Relaxed structures: amorphous Si71B29 at 2.442 g/cm³

A learned potential made each cell by melting and quenching, and DFT then relaxed it at 0 K.

A cell of the glass, at a fixed density (B28Si69), relaxed in r2SCAN+rVV10:
97
Lattice="11.5067 0 0 0 11.5067 0 0 0 11.5067" pbc="T T T"
Si 5.826 10.589 0.019
B 10.646 0.012 0.051
B 1.788 6.346 0.215
Si 10.965 8.364 0.178
Si 7.383 2.506 0.345
Si 3.778 0.092 0.528
Si 0.892 3.171 0.627
Si 10.489 1.872 0.808
Si 2.919 9.41 0.886
B 9.805 10.142 0.856
B 0.151 10.349 0.899
B 0.172 6.697 0.994
Si 4.843 7.927 0.959
Si 9.994 5.133 1.059
Si 7.978 6.344 1.244
Si 4.731 4.129 1.525
Si 3.237 6.036 1.533
Si 4.183 1.68 2.189
Si 8.517 1.909 2.302
Si 6.148 10.048 2.313
B 3.441 8.154 2.449
Si 8.568 9.953 2.468
Si 6.616 4.964 2.673
Si 0.871 11.134 2.709
Si 1.378 3.828 2.792
Si 0.484 6.896 2.97
B 5.158 8.377 2.977
B 5.476 0.348 3.133
Si 8.76 7.667 3.193
Si 2.082 1.609 3.299
Si 10.62 4.787 3.333
B 2.504 5.336 3.339
B 2.509 7.031 3.332
B 8.525 0.189 3.443
B 6.978 1.056 3.611
Si 6.484 7.037 3.743
Si 10.486 0.551 3.906
Si 7.168 3.133 4.078
B 3.683 8.313 4.108
B 4.155 0.231 4.248
B 10.406 6.768 4.193
Si 2.709 10.186 4.172
Si 10.84 2.789 4.661
B 5.737 0.595 4.828
Si 3.41 4.941 5.096
Si 7.564 11.381 5.259
Si 5.137 3.293 5.406
Si 2.48 1.154 5.622
Si 8.803 2.967 5.713
B 4.505 1.349 5.789
Si 3.721 7.174 5.765
B 10.549 7.032 5.899
Si 6.858 7.182 5.997
Si 10.725 11.063 5.982
Si 7.722 9.255 6.23
Si 1.508 10.563 6.297
Si 0.74 2.544 6.53
Si 10.085 8.913 6.508
Si 8.875 0.93 6.846
Si 1.847 4.562 6.796
Si 8.866 6.356 6.843
B 2.604 7.9 7.149
Si 0.437 6.396 7.252
Si 5.997 4.25 7.39
Si 5.29 6.503 7.521
Si 8.37 4.163 7.584
Si 4.862 0.996 7.788
B 2.223 9.402 7.785
Si 7.132 0.653 8.415
Si 7.321 9.848 8.418
B 1.686 7.617 8.467
B 10.369 9.383 8.472
Si 11.08 2.111 8.615
Si 3.566 10.643 8.668
Si 2.781 4.332 8.932
Si 4.759 3.099 8.982
B 9.709 3.542 8.982
Si 10.757 5.263 9.039
Si 8.975 6.721 9.179
Si 0.64 9.019 9.41
Si 10.647 11.353 9.402
B 9.07 9.868 9.458
Si 5.356 9.409 9.583
Si 5.02 7.15 9.797
B 9.958 8.356 9.793
Si 1.527 2.599 9.927
Si 2.689 6.527 9.914
Si 2.365 0.453 10.255
Si 7.017 6.055 10.556
Si 7.466 0.546 10.727
B 0.694 10.979 10.785
Si 9.332 3.39 10.95
Si 5.816 3.924 10.938
B 9.154 10.994 10.869
Si 0.344 5.195 11.07
Si 8.532 8.969 11.224
B 1.191 9.428 11.355

A cell of the glass, at a fixed density (B30Si73), relaxed in r2SCAN+rVV10:
103
Lattice="11.7316 0 0 0 11.7316 0 0 0 11.7316" pbc="T T T"
Si 8.255 10.147 0.332
Si 2.512 7.411 0.461
B 1.499 3.894 0.588
B 2.096 9.306 0.693
Si 2.178 0.876 0.975
Si 4.692 6.75 1.002
B 8.913 8.22 0.995
Si 6.561 1.068 1.149
B 4.24 4.665 1.087
Si 7.977 4.694 1.17
B 10.419 8.946 1.175
Si 1.251 5.655 1.429
Si 8.741 2.091 1.452
Si 5.464 9.734 1.632
B 6.989 10.929 1.668
Si 1.638 2.708 2.229
Si 5.855 4.25 2.209
Si 11.272 10.815 2.156
Si 3.304 10.919 2.164
B 5.76 7.916 2.29
Si 7.749 7.779 2.632
Si 3.215 5.658 2.723
Si 11.232 6.175 2.847
Si 1.525 9.59 2.901
Si 8.947 5.569 3.036
Si 5.674 2.066 3.133
Si 11.236 8.475 3.064
B 9.731 2.254 3.246
Si 7.79 10.916 3.488
Si 9.849 0.264 3.66
Si 3.471 2.703 3.721
Si 11.602 2.817 3.719
Si 4.691 7.199 3.806
B 5.539 5.314 3.962
B 3.908 4.576 4.341
Si 4.142 11.264 4.524
Si 8.906 3.445 4.682
Si 0.228 5.047 4.713
Si 8.232 8.928 4.651
Si 7.324 5.46 4.812
Si 6.313 0.267 4.872
Si 10.576 8.977 5.302
Si 1.981 9.367 5.34
Si 2.88 1.25 5.473
Si 0.549 1.454 5.531
Si 6.863 2.572 5.46
B 4.105 8.088 5.544
Si 2.413 5.065 5.592
Si 5.235 4.219 5.739
B 3.927 9.837 5.848
Si 10.616 11.507 5.86
B 10.988 6.028 6.194
Si 2.268 7.264 6.295
B 0.362 10.123 6.416
Si 7.083 8.474 6.649
B 6.924 0.939 6.717
Si 9.921 4.379 6.749
B 10.543 7.526 6.811
B 5.078 8.855 6.759
Si 7.474 6.084 7.061
B 4.201 7.398 7.159
Si 8.728 0.047 7.3
Si 0.129 2.859 7.346
Si 5.195 5.706 7.472
B 4.197 10.215 7.564
Si 3.769 1.654 7.689
Si 2.325 3.836 7.683
Si 0.358 5.364 7.69
B 5.764 1.136 8.014
B 0.838 10.154 8.061
B 8.672 4.908 8.226
Si 8.495 9.556 8.159
B 9.962 8.079 8.317
Si 2.293 8.535 8.297
B 4.34 8.68 8.362
B 4.501 11.591 8.588
Si 1.29 0.024 9.188
Si 9.375 1.239 9.237
Si 11.432 9.054 9.219
B 3.101 0.753 9.406
Si 11.583 1.855 9.39
Si 8.253 3.284 9.375
Si 9.469 6.408 9.359
Si 5.288 4.748 9.531
B 5.945 0.184 9.611
Si 6.086 2.496 9.599
Si 3.008 4.803 9.81
Si 11.63 5.724 9.934
Si 7.124 10.224 9.937
Si 1.958 6.879 9.99
Si 5.353 8.654 10.107
B 4.366 11.729 10.406
Si 6.064 6.528 10.818
Si 0.013 3.631 11.018
B 5.551 1.224 11.094
Si 3.605 1.912 11.08
Si 9.41 3.523 11.397
Si 8.347 6.735 11.423
Si 9.59 0.452 11.511
Si 3.877 10.055 11.526
Si 0.184 9.355 11.589
Si 0.209 0.011 11.663
B 3.163 3.902 11.714

A cell of the glass, at a fixed density (B28Si69), relaxed in r2SCAN+rVV10:
97
Lattice="11.5067 0 0 0 11.5067 0 0 0 11.5067" pbc="T T T"
Si 0.879 4.479 0.024
Si 6.187 6.501 0.108
Si 8.246 10.713 0.279
Si 6.78 4.219 0.4
Si 2.807 8.495 0.386
Si 4.519 10.093 0.445
Si 7.63 1.454 0.56
Si 0.205 2.312 0.758
Si 11.218 6.121 1.188
Si 1.745 0.8 1.53
Si 6.505 9.599 1.518
Si 9.939 9.617 1.499
B 6.688 7.627 1.687
Si 9.689 4.526 1.849
B 10.367 2.557 2.154
Si 3.556 4.038 2.164
Si 0.364 10.616 2.458
B 8.032 5.234 2.563
B 7.929 6.975 2.555
Si 1.766 8.766 2.584
Si 5.859 4.366 2.66
Si 8.106 1.303 2.868
Si 3.224 1.833 2.935
Si 0.623 6.876 3.209
Si 5.967 6.578 3.318
Si 9.002 8.505 3.426
Si 7.031 10.831 3.442
Si 5.124 0.705 3.644
B 9.942 1.758 3.591
B 10.415 3.546 3.569
Si 2.198 5.263 3.705
B 8.937 4.652 3.978
B 8.003 6.092 3.999
Si 6.481 2.63 4.078
Si 10.884 0.148 4.403
Si 0.597 3.829 4.648
Si 2.924 9.129 4.594
B 7.796 9.511 4.743
Si 8.834 2.902 4.894
Si 10.469 7.387 4.876
Si 4.732 7.665 4.932
Si 2.267 2.196 5.032
Si 3.919 11.112 5.249
B 9.093 5.953 5.288
Si 3.457 5.754 5.612
B 6.561 8.558 5.562
Si 7.138 6.628 5.814
Si 9.383 10.469 5.946
Si 5.91 2.479 6.329
Si 3.796 3.488 6.261
B 2.659 0.643 6.366
Si 0.539 0.788 6.361
B 11.421 4.009 6.549
Si 5.499 9.962 6.548
B 9.633 3.232 6.721
Si 1.658 8.766 6.671
Si 10.835 8.773 6.823
Si 9.748 5.298 7.05
Si 7.868 8.796 7.114
B 11.15 2.388 7.249
Si 6.521 0.433 7.304
Si 1.996 6.476 7.31
B 1.823 11.271 7.52
B 0.359 5.244 7.711
Si 8.808 0.42 7.82
Si 6.068 5.822 7.765
B 3.066 1.008 8.026
B 0.78 3.494 8.035
B 9.618 2.238 8.114
B 8.659 3.721 8.143
Si 6.649 3.641 8.222
Si 2.728 3.038 8.293
Si 8.261 6.685 8.287
Si 4.239 9.087 8.253
B 2.387 9.775 8.296
Si 4.008 6.8 8.591
Si 4.877 0.787 8.927
B 11.086 2.537 9.013
Si 10.845 8.825 9.375
B 9.613 3.413 9.51
Si 11.279 4.581 9.506
Si 7.628 9.517 9.516
Si 1.869 0.083 9.555
B 5.549 2.733 9.694
Si 9.723 10.867 9.735
Si 5.438 10.211 9.849
B 3.755 3.293 9.954
Si 1.535 9.228 10.002
Si 11.375 1.069 10.291
Si 8.031 7.375 10.476
B 4.535 1.977 10.738
Si 3.959 6.628 10.937
B 6.049 2.397 11.348
Si 3.372 0.501 11.386
Si 8.897 3.285 11.404
Si 3.171 4.493 11.413
Si 10.113 7.8 11.435

A cell of the glass, at a fixed density (B30Si73), relaxed in r2SCAN+rVV10:
103
Lattice="11.7316 0 0 0 11.7316 0 0 0 11.7316" pbc="T T T"
B 2.283 3.948 0.032
Si 2.073 9.316 0.028
Si 9.619 0.073 0.091
B 2.885 5.61 0.134
B 4.067 9.714 0.537
B 1.565 11.279 0.536
B 2.945 0.606 0.857
Si 6.303 0.48 0.969
Si 9.44 5.505 0.999
B 4.466 11.367 1.024
Si 6.382 4.026 1.178
Si 7.157 8.273 1.159
Si 8.097 10.501 1.268
B 2.893 4.441 1.519
Si 9.53 1.898 1.563
Si 1.072 3.489 1.795
B 2.784 6.036 1.85
Si 11.399 8.296 1.948
B 2.897 9.093 1.867
Si 7.376 6.039 1.987
B 1.904 0.206 2.208
B 4.211 10.139 2.24
Si 7.316 2.197 2.309
B 3.003 7.524 2.328
Si 11.243 5.115 2.449
Si 0.758 10.287 2.391
B 3.64 0.081 2.486
Si 4.434 3.555 2.489
Si 5.774 9.11 2.927
Si 1.104 6.809 2.995
B 2.668 10.428 3.052
Si 4.766 6.951 3.178
Si 1.262 1.748 3.363
Si 8.877 10.144 3.519
Si 10.658 1.814 3.642
Si 9.833 8.036 3.682
Si 4.288 1.483 3.76
Si 10.81 11.272 3.993
Si 8.312 6.294 4.057
Si 4.494 4.903 4.412
Si 10.005 4.754 4.458
Si 7.623 2.508 4.648
Si 6.87 10.232 4.634
B 2.643 1.82 4.887
Si 6.202 0.687 5.017
B 9.579 2.855 4.964
B 0.955 6.819 5.003
Si 2.624 9.936 4.994
Si 4.004 8.044 5.157
B 11.098 7.55 5.274
B 11.278 5.865 5.566
Si 2.754 6.094 5.694
Si 6.02 3.819 5.847
Si 0.791 8.865 6.018
Si 2.336 3.325 6.12
Si 6.057 8.624 6.108
Si 7.639 6.964 6.204
Si 2.745 0.166 6.256
Si 11.131 10.93 6.299
Si 10.289 2.782 6.836
Si 0.301 4.44 6.754
Si 9.784 7.658 6.856
B 0.962 0.213 7.187
Si 5.905 0.392 7.311
B 11.179 1.043 7.435
Si 6.99 5.136 7.491
Si 9.688 9.891 7.835
B 4.144 11.237 7.774
Si 5.487 2.611 7.887
Si 2.788 5.452 7.957
Si 4.86 9.321 7.976
Si 3.206 3.089 8.273
Si 8.905 4.018 8.341
Si 1.191 8.276 8.307
B 0.721 1.2 8.524
Si 9.793 6.167 8.631
Si 7.766 11.151 8.59
Si 0.488 5.97 8.713
Si 1.547 10.773 8.718
Si 3.397 7.653 8.824
B 10.818 1.351 9.066
B 2.171 1.752 9.446
Si 6.641 9.227 9.518
Si 3.42 0.049 9.583
B 6.536 2.874 9.568
Si 7.857 7.158 9.712
Si 11.301 9.657 9.66
Si 8.931 1.116 9.833
Si 6.203 5.433 9.756
B 8.252 3.066 10.033
B 0.446 1.84 10.064
Si 4.304 6.537 10.706
B 6.713 3.828 10.921
Si 5.506 1.998 11.002
Si 1.025 5.723 10.992
Si 0.073 0.001 11.052
Si 3.117 2.162 11.276
Si 0.13 3.439 11.27
Si 11.587 7.962 11.367
Si 5.402 8.497 11.423
B 3.271 11.035 11.446
Si 9.247 7.436 11.512
Si 9.487 3.528 11.586

A cell of the glass, at a fixed density (B28Si69), relaxed in r2SCAN+rVV10:
97
Lattice="11.5067 0 0 0 11.5067 0 0 0 11.5067" pbc="T T T"
Si 0.491 9.945 0.289
Si 10.971 3.871 0.367
Si 2.376 2.087 0.486
Si 0.061 7.596 0.457
B 5.884 0.343 0.652
Si 7.297 3.668 0.839
Si 7.655 1.282 0.868
Si 4.441 1.817 1.459
Si 4.635 7.178 1.47
Si 3.973 9.386 1.744
B 5.635 10.574 1.731
Si 0.436 2.159 1.762
Si 8.583 6.473 1.815
Si 9.25 4.309 1.904
Si 3.568 5.168 1.857
Si 11.259 11.354 2.027
Si 7.233 9.47 2.069
Si 5.386 3.79 2.365
Si 6.624 7.274 2.638
Si 0.482 7.166 2.786
Si 9.124 10.576 3.08
Si 4.923 0.336 3.198
Si 8.048 1.134 3.248
Si 1.814 5.334 3.411
B 2.989 9.397 3.523
Si 1.356 10.754 3.643
Si 9.816 7.034 3.684
Si 9.041 3.126 3.912
Si 1.074 3.168 3.857
B 1.343 8.655 3.918
B 3.426 10.985 4.238
B 4.991 2.434 4.333
B 6.372 1.138 4.448
B 5.736 4.057 4.463
B 2.794 8.218 4.8
Si 9.772 9.086 4.802
B 7.513 3.985 4.945
Si 6.46 6.936 4.927
Si 2.974 2.327 4.956
Si 3.237 6.282 5.016
B 0.194 9.554 5.019
B 3.935 9.495 5.071
B 6.437 2.692 5.234
B 5.048 5.443 5.223
B 2.351 0.442 5.268
Si 8.493 5.783 5.282
Si 10.778 3.122 5.444
Si 5.897 9.107 5.553
B 1.259 8.381 5.665
Si 0.392 11.451 5.768
Si 6.902 11.243 5.853
B 3.532 10.894 6.037
Si 10.429 5.215 6.539
B 2.703 9.304 6.468
Si 10.175 1.111 6.722
Si 0.778 6.731 6.732
B 0.923 9.711 6.716
B 2.054 11.077 6.869
Si 7.123 3.711 7.023
B 2.735 6.222 6.958
B 8.578 11.322 6.99
Si 9.179 9.365 7.087
Si 5.034 0.077 7.184
Si 2.864 2.887 7.248
Si 5.485 5.44 7.278
Si 5.131 2.377 7.512
Si 5.745 7.866 7.591
Si 3.338 7.938 7.791
Si 2.07 0.97 8.346
Si 2.333 4.876 8.312
Si 11.237 9.103 8.256
Si 7.958 7.788 8.395
Si 7.789 0.362 8.76
Si 11.319 1.322 8.806
B 0.497 7.276 8.836
Si 10.246 5.163 8.861
Si 7.858 2.67 9.034
B 0.688 5.638 9.321
Si 5.646 11.13 9.415
Si 4.434 4.823 9.633
B 8.724 6.301 9.566
Si 5.65 2.748 9.833
Si 10.074 3.058 9.833
Si 6.202 8.845 9.874
Si 10.907 10.794 9.948
Si 2.886 7.907 10.073
Si 3.089 0.541 10.409
B 1.179 6.884 10.411
B 5.02 1.065 10.838
Si 7.313 5.539 10.789
Si 5.202 6.862 10.756
Si 8.777 11.33 10.791
B 0.9 5.181 11.003
Si 9.312 7.331 11.257
Si 2.749 9.908 11.316
Si 2.678 4.354 11.37
Si 8 9.226 11.374

A cell of the glass, at a fixed density (B30Si73), relaxed in r2SCAN+rVV10:
103
Lattice="11.7316 0 0 0 11.7316 0 0 0 11.7316" pbc="T T T"
Si 0.204 2.925 0
B 5.049 10.051 0.543
Si 2.665 6.06 0.598
Si 4.327 0.647 0.744
Si 6.704 3.782 0.689
Si 6.53 1.454 0.824
Si 7.718 7.288 1.218
B 2.266 9.303 1.249
Si 10.404 9.552 1.275
Si 1.277 0.413 1.447
Si 8.06 9.606 1.39
Si 3.058 3.929 1.612
Si 5.462 7.353 1.602
B 3.937 10.54 1.73
Si 8.305 5.172 1.81
Si 10.599 5.5 1.934
Si 9.409 1.675 1.96
Si 1.117 2.716 2.201
Si 1.923 7.53 2.264
B 2.325 10.557 2.33
Si 10.939 11.662 2.305
B 3.194 0.325 2.408
Si 5.241 4.027 2.517
Si 11.341 7.704 2.529
Si 5.479 9.581 2.698
Si 7.394 0.7 2.817
B 7.28 10.424 3.018
Si 10.249 3.51 3.207
Si 5.597 6.019 3.83
Si 6.002 2.227 3.936
Si 3.904 1.232 4.137
Si 7.901 5.704 4.066
Si 2.029 10.902 4.232
Si 0.047 0.376 4.47
Si 4.69 8.228 4.453
Si 0.48 2.739 4.627
Si 2.66 7.118 4.566
Si 8.204 9.822 4.636
Si 11.179 8.29 4.794
Si 8.919 7.595 5.021
Si 2.781 3.112 5.112
Si 8.865 3.904 5.139
Si 10.391 10.426 5.219
Si 3.935 5.244 5.362
Si 3.756 11.217 5.687
Si 6.965 2.748 6.015
Si 10.912 4.083 6.254
Si 1.228 7.754 6.302
Si 5.048 9.434 6.414
Si 7.129 10.384 6.559
Si 7.36 0.811 7.228
B 4.873 5.15 7.277
Si 0.055 6.021 7.32
Si 8.599 7.163 7.283
Si 2.581 0.363 7.436
Si 2.822 2.637 7.366
Si 10.66 10.444 7.49
B 6.097 3.782 7.563
Si 6.84 5.705 7.787
Si 9.557 0.658 8.045
B 1.862 8.682 8.046
Si 10.643 2.696 8.098
B 4.441 3.583 8.18
Si 7.982 9.158 8.283
Si 1.082 10.529 8.293
B 10.324 6.99 8.385
Si 3.759 9.203 8.403
B 9.931 8.921 8.594
Si 1.09 2.874 8.9
Si 3.596 5.326 8.869
B 5.262 6.49 8.887
Si 6.038 0.979 9.143
B 7.138 4.076 9.087
Si 1.338 5.213 9.087
Si 3.992 11.556 9.143
B 5.757 2.975 9.187
B 5.1 8.105 9.369
Si 9.077 3.689 9.586
B 10.959 8.096 9.565
B 6.585 5.668 9.807
B 4.454 3.832 10.02
Si 1.241 7.992 9.954
Si 9.84 5.899 10.058
Si 6.774 8.835 10.166
Si 9.47 0.103 10.296
B 0.968 10.569 10.372
B 6.086 4.186 10.535
B 4.968 5.6 10.452
B 1.621 1.944 10.577
B 2.563 10.898 10.646
Si 7.866 6.872 10.713
Si 10.832 9.902 10.67
B 3.009 0.8 10.816
Si 7.233 0.032 10.873
B 1.352 6.17 10.855
B 1.392 0.346 11.211
Si 4.018 8.695 11.179
B 2.113 9.346 11.248
Si 3.269 2.856 11.263
Si 9.759 2.139 11.383
Si 11.514 5.224 11.535
B 4.452 6.696 11.725
B 6.663 10.065 11.706
